Relaxed structures from a DFT study of the (111)[1-10] symmetric tilt grain boundary in β-Sn

They can include metastable forms and reference structures, such as a clean host or a free molecule. Learned potentials proposed many of the starting structures, and made any amorphous part.

One form of the boundary (Sn44), relaxed in r2SCAN:
{"group": "C222_1", "cell": {"a": 8.32, "b": 10.483, "c": 28.101}, "sites": [["Sn", "4a", 0.2385, 0.5, 0], ["Sn", "4b", 0, 0.2395, 0.75], ["Sn", "8c", 0.0076, 0.018, 0.612], ["Sn", "8c", 0.0089, 0.4105, 0.6613], ["Sn", "8c", 0.012, 0.3875, 0.4316], ["Sn", "8c", 0.0154, 0.2057, 0.5208], ["Sn", "8c", 0.0268, 0.1768, 0.3017], ["Sn", "8c", 0.2318, 0.3181, 0.9113], ["Sn", "8c", 0.2367, 0.2794, 0.1356], ["Sn", "8c", 0.2417, 0.0905, 0.0438], ["Sn", "8c", 0.2469, 0.0364, 0.7193], ["Sn", "8c", 0.2478, 0.3852, 0.3224]]}

One form of the boundary (Sn48), relaxed in r2SCAN:
{"group": "P2_1", "cell": {"a": 6.692, "b": 30.73, "c": 6.692, "beta": 103.12}, "sites": [["Sn", "2a", 0.0351, 0.7655, 0.096], ["Sn", "2a", 0.0512, 0.5355, 0.309], ["Sn", "2a", 0.0795, 0.3255, 0.2763], ["Sn", "2a", 0.0814, 0.9715, 0.0469], ["Sn", "2a", 0.097, 0.7434, 0.5546], ["Sn", "2a", 0.1021, 0.5543, 0.7683], ["Sn", "2a", 0.1271, 0.9539, 0.5034], ["Sn", "2a", 0.1332, 0.3478, 0.726], ["Sn", "2a", 0.1475, 0.1778, 0.0265], ["Sn", "2a", 0.155, 0.1587, 0.4604], ["Sn", "2a", 0.2318, 0.6198, 0.113], ["Sn", "2a", 0.2686, 0.8902, 0.8627], ["Sn", "2a", 0.2753, 0.4086, 0.0931], ["Sn", "2a", 0.2875, 0.6337, 0.5638], ["Sn", "2a", 0.3112, 0.8718, 0.324], ["Sn", "2a", 0.3131, 0.0975, 0.8286], ["Sn", "2a", 0.3226, 0.4316, 0.5433], ["Sn", "2a", 0.3497, 0.0733, 0.281], ["Sn", "2a", 0.4022, 0.6984, 0.9286], ["Sn", "2a", 0.4637, 0.4927, 0.9074], ["Sn", "2a", 0.4753, 0.806, 0.6602], ["Sn", "2a", 0.4803, 0.7947, 0.1087], ["Sn", "2a", 0.4907, 0.7196, 0.4044], ["Sn", "2a", 0.4993, 0.0123, 0.6408]]}

One form of the boundary (Sn48), relaxed in r2SCAN:
{"group": "P2_1", "cell": {"a": 6.692, "b": 30.727, "c": 6.692, "beta": 103.12}, "sites": [["Sn", "2a", 0.035, 0.805, 0.596], ["Sn", "2a", 0.0516, 0.5749, 0.8093], ["Sn", "2a", 0.0795, 0.3649, 0.7764], ["Sn", "2a", 0.0811, 0.0109, 0.5467], ["Sn", "2a", 0.0974, 0.7828, 0.0545], ["Sn", "2a", 0.1025, 0.5937, 0.2686], ["Sn", "2a", 0.1268, 0.9933, 0.0031], ["Sn", "2a", 0.1335, 0.3872, 0.2261], ["Sn", "2a", 0.1471, 0.2172, 0.5263], ["Sn", "2a", 0.1546, 0.1982, 0.9602], ["Sn", "2a", 0.2322, 0.6593, 0.6132], ["Sn", "2a", 0.2683, 0.9297, 0.3627], ["Sn", "2a", 0.2755, 0.4481, 0.5933], ["Sn", "2a", 0.2879, 0.6731, 0.0639], ["Sn", "2a", 0.311, 0.9112, 0.8239], ["Sn", "2a", 0.3127, 0.1369, 0.3283], ["Sn", "2a", 0.3229, 0.4711, 0.0434], ["Sn", "2a", 0.3493, 0.1127, 0.7808], ["Sn", "2a", 0.4027, 0.7379, 0.4287], ["Sn", "2a", 0.4641, 0.5321, 0.4077], ["Sn", "2a", 0.4754, 0.8455, 0.1601], ["Sn", "2a", 0.4801, 0.8341, 0.6084], ["Sn", "2a", 0.4912, 0.7591, 0.9046], ["Sn", "2a", 0.4989, 0.0517, 0.1406]]}

The cleaved cell (Sn48), relaxed in r2SCAN:
48
Lattice="4.1602 -5.2416 0 4.1602 5.2416 0 0 0 43.7299" pbc="T T F"
Sn 5.065 -3.683 6.671
Sn 1.076 -0.865 8.298
Sn 2.628 3.135 8.394
Sn 3.088 -2.928 8.657
Sn 5.599 0.164 9.697
Sn 3.234 1.485 10.617
Sn 1.478 -0.725 11.193
Sn 3.609 -2.764 11.607
Sn 6.018 0.18 12.605
Sn 3.658 3.157 12.993
Sn 1.438 1.165 13.672
Sn 3.688 -0.873 14.253
Sn 5.72 2.284 14.928
Sn 7.795 0.094 15.697
Sn 5.708 -2.059 16.158
Sn 3.629 1.023 16.762
Sn 1.587 -1.105 17.525
Sn 3.644 -3.254 18.128
Sn 5.676 -0.211 18.68
Sn 3.611 2.981 19.361
Sn 1.551 0.849 20.04
Sn 3.658 -1.14 20.726
Sn 5.869 1.809 21.016
Sn 7.858 -0.486 21.929
Sn 5.724 -2.622 22.551
Sn 4.755 0.235 23.345
Sn 2.933 -2.985 23.959
Sn 0.835 -0.887 24.588
Sn 2.671 1.372 25.138
Sn 4.926 -1.697 25.966
Sn 7.021 0.403 26.398
Sn 4.846 2.464 27.052
Sn 2.742 -0.568 27.712
Sn 4.8 -3.771 28.449
Sn 6.896 -1.6 28.94
Sn 4.806 0.506 29.684
Sn 2.638 -2.46 30.16
Sn 0.59 -0.406 30.888
Sn 2.725 1.716 31.497
Sn 4.797 -1.438 32.199
Sn 6.889 0.869 32.653
Sn 4.681 2.728 33.578
Sn 2.529 -0.374 34.059
Sn 4.654 -3.379 34.772
Sn 6.518 -1.109 34.923
Sn 4.81 1.029 36.005
Sn 2.708 -2.29 36.648
Sn 2.147 0.532 37.059

The cleaved cell (Sn48), relaxed in r2SCAN:
48
Lattice="4.1602 -5.2416 0 4.1602 5.2416 0 0 0 43.7299" pbc="T T F"
Sn 3.3 -0.294 7.17
Sn 5.479 2.561 7.276
Sn 7.319 0.693 8.65
Sn 5.41 -1.597 8.783
Sn 3.49 1.763 9.425
Sn 1.426 -0.705 9.69
Sn 3.533 -2.579 10.908
Sn 5.592 0.298 11.266
Sn 3.515 3.484 12.049
Sn 1.48 1.217 12.45
Sn 3.512 -0.761 13.413
Sn 5.654 2.262 13.829
Sn 7.826 0.22 14.591
Sn 5.766 -2.061 14.953
Sn 3.655 1.168 15.836
Sn 1.579 -0.994 16.447
Sn 3.669 -3.12 17.05
Sn 5.735 -0.188 17.543
Sn 3.649 3.053 18.352
Sn 1.546 0.931 18.964
Sn 3.695 -0.995 19.678
Sn 5.982 1.859 19.896
Sn 7.846 -0.384 20.859
Sn 5.684 -2.487 21.493
Sn 4.725 0.437 22.286
Sn 2.859 -2.742 22.872
Sn 0.809 -0.632 23.547
Sn 2.681 1.589 24.115
Sn 4.911 -1.47 24.846
Sn 6.987 0.648 25.309
Sn 4.875 2.709 26.022
Sn 2.768 -0.325 26.677
Sn 4.824 -3.5 27.339
Sn 6.922 -1.304 27.809
Sn 4.843 0.735 28.664
Sn 2.711 -2.242 29.141
Sn 0.571 -0.208 29.88
Sn 2.632 2.011 30.282
Sn 4.783 -1.167 31.14
Sn 6.819 1.043 31.678
Sn 4.703 3.069 32.444
Sn 2.689 0.192 32.776
Sn 4.749 -3.162 33.986
Sn 6.743 -0.732 34.28
Sn 4.534 1.168 34.935
Sn 2.314 -1.797 35.017
Sn 0.463 0.085 36.361
Sn 2.43 2.473 36.56
